Relaxed structures: P-3m1 Ta2C(0001) on Fddd TiSi2(001)

7 cells of Ta2C(0001) on 3 of TiSi2(001), with [1-540] along [010]; the film is strained by +0.8% and +0.2% in the plane and −0.2% along its normal. The learned potential PET-MAD placed the film on the substrate, for up to three pairs of terminations. DFT then relaxed up to 6 Å on each side of the interface, with the rest of the substrate held and the rest of the film rigid, and the same atoms of each slab alone.

The interface (21 C, 36 Si, 42 Ta and 18 Ti atoms), relaxed in r2SCAN+rVV10:
117
Lattice="7.1139 4.1312 0 -7.1555 4.1312 0 0 0 38.4" pbc="T T F"
Si -2.375 1.488 6.633
Si 2.381 1.488 6.633
Si -0.024 2.642 6.635
Ti -2.403 4.13 6.611
Ti 2.353 4.13 6.611
Ti 7.11 4.13 6.611
Si -0.018 5.619 6.633
Si -2.423 6.773 6.635
Si 2.333 6.773 6.635
Si 0.021 1.376 8.742
Si -2.422 2.752 8.74
Si 2.334 2.752 8.74
Ti -4.778 4.131 8.714
Ti -0.022 4.131 8.714
Ti 4.735 4.131 8.714
Si -2.378 5.507 8.742
Si 2.378 5.507 8.742
Si -0.065 6.883 8.74
Ti -1.2 2.065 10.849
Ti 3.556 2.065 10.849
Si -3.562 3.47 10.846
Si 1.195 3.47 10.846
Si 5.951 3.47 10.846
Si -5.997 4.792 10.847
Si -1.241 4.792 10.847
Si 3.515 4.792 10.847
Ti 1.157 6.197 10.849
Si -1.176 3.459 12.945
Si -3.649 4.804 12.949
Ti 3.542 6.188 12.939
Ti 1.186 2.067 12.964
Si -5.939 3.468 12.986
Si 3.596 3.46 12.985
Si 1.147 4.8 12.976
Si 5.925 4.777 12.971
Ti -1.226 6.196 12.965
Ti -2.399 4.177 15.029
Si 4.76 5.483 15.034
Si 2.399 1.424 15.145
Si -0.046 2.766 15.091
Ti 2.363 4.119 15.128
Si 0.032 5.557 15.107
Si 2.346 6.815 15.066
Ti -7.132 4.141 15.197
Si -2.431 6.839 15.169
Si -2.392 2.744 16.965
Ti -4.808 3.965 17.177
Ti -0.119 4.199 17.19
Ti 4.935 4.178 17.22
Si -2.581 5.372 17.313
Si 0.068 1.619 17.396
Si 2.395 2.805 17.411
Si 2.558 5.339 17.359
Si -0.022 6.827 17.429
Ta -2.352 2.68 19.483
Ta -1.322 5.69 19.542
Ta 1.636 6.272 19.534
Ta -0.313 0.295 19.583
Ta 0.72 3.24 19.598
Ta 3.688 3.915 19.612
Ta -4.363 5.12 19.567
C -0.672 2.102 20.812
C 5.421 3.3 20.837
C -5.747 3.91 20.825
C -2.695 4.465 20.785
C 0.345 5.047 20.823
C 3.388 5.682 20.802
C 2.389 2.702 20.892
Ta -4.064 3.295 22.028
Ta -1.024 3.883 22.035
Ta 1.034 1.522 22.068
Ta 2.043 4.493 22.06
Ta 5.098 5.07 22.055
Ta -3.056 6.234 22.057
Ta -0.007 6.833 22.062
Ta -0.32 0.338 24.483
Ta -2.371 2.699 24.483
Ta 0.684 3.289 24.483
Ta 3.739 3.879 24.483
Ta -4.421 5.059 24.483
Ta -1.366 5.65 24.483
Ta 1.689 6.24 24.483
C -0.668 2.108 25.729
C 2.387 2.698 25.729
C 5.442 3.288 25.729
C -5.773 3.878 25.729
C -2.718 4.468 25.729
C 0.337 5.059 25.729
C 3.391 5.649 25.729
Ta 1.034 1.519 26.976
Ta -4.071 3.289 26.976
Ta -1.016 3.88 26.976
Ta 2.038 4.47 26.976
Ta 5.093 5.06 26.976
Ta -3.067 6.24 26.976
Ta -0.012 6.83 26.976
Ta -0.316 0.338 29.39
Ta -2.366 2.699 29.39
Ta 0.689 3.289 29.39
Ta 3.743 3.879 29.39
Ta -4.417 5.059 29.39
Ta -1.362 5.649 29.39
Ta 1.693 6.239 29.39
C -0.663 2.108 30.623
C 2.392 2.698 30.623
C 5.447 3.288 30.623
C -5.768 3.878 30.623
C -2.713 4.468 30.623
C 0.342 5.058 30.623
C 3.396 5.649 30.623
Ta 1.037 1.517 31.881
Ta -4.068 3.287 31.881
Ta -1.013 3.877 31.881
Ta 2.042 4.468 31.881
Ta 5.096 5.058 31.881
Ta -3.063 6.238 31.881
Ta -0.009 6.828 31.881

The strained slab of P-3m1 Ta2C(0001) alone (21 C and 42 Ta atoms), relaxed in r2SCAN+rVV10:
63
Lattice="7.1139 4.1312 0 -7.1555 4.1312 0 0 0 25.6" pbc="T T F"
Ta -0.285 0.337 6.65
Ta -2.336 2.698 6.65
Ta 0.719 3.288 6.65
Ta 3.774 3.878 6.65
Ta -4.386 5.059 6.65
Ta -1.331 5.649 6.65
Ta 1.724 6.239 6.65
C -0.627 2.116 7.861
C 2.427 2.707 7.861
C 5.482 3.297 7.861
C -5.733 3.887 7.861
C -2.678 4.477 7.861
C 0.377 5.067 7.861
C 3.432 5.657 7.861
Ta 1.08 1.529 9.101
Ta -4.025 3.299 9.101
Ta -0.97 3.889 9.101
Ta 2.085 4.479 9.101
Ta 5.14 5.07 9.101
Ta -3.02 6.25 9.101
Ta 0.034 6.84 9.101
Ta -0.293 0.335 11.554
Ta -2.343 2.695 11.554
Ta 0.711 3.285 11.554
Ta 3.766 3.876 11.554
Ta -4.394 5.056 11.554
Ta -1.339 5.646 11.554
Ta 1.716 6.236 11.554
C -0.641 2.104 12.801
C 2.414 2.695 12.801
C 5.469 3.285 12.801
C -5.746 3.875 12.801
C -2.691 4.465 12.801
C 0.364 5.055 12.801
C 3.418 5.645 12.801
Ta 1.061 1.516 14.047
Ta -4.044 3.286 14.047
Ta -0.989 3.876 14.047
Ta 2.066 4.466 14.047
Ta 5.12 5.056 14.047
Ta -3.039 6.237 14.047
Ta 0.015 6.827 14.047
Ta -0.289 0.334 16.462
Ta -2.339 2.695 16.462
Ta 0.716 3.285 16.462
Ta 3.771 3.876 16.462
Ta -4.389 5.056 16.462
Ta -1.335 5.646 16.462
Ta 1.72 6.236 16.462
C -0.636 2.104 17.695
C 2.419 2.694 17.695
C 5.474 3.284 17.695
C -5.741 3.875 17.695
C -2.686 4.465 17.695
C 0.369 5.055 17.695
C 3.424 5.645 17.695
Ta 1.065 1.513 18.952
Ta -4.041 3.284 18.952
Ta -0.986 3.874 18.952
Ta 2.069 4.464 18.952
Ta 5.124 5.054 18.952
Ta -3.036 6.235 18.952
Ta 0.019 6.825 18.952
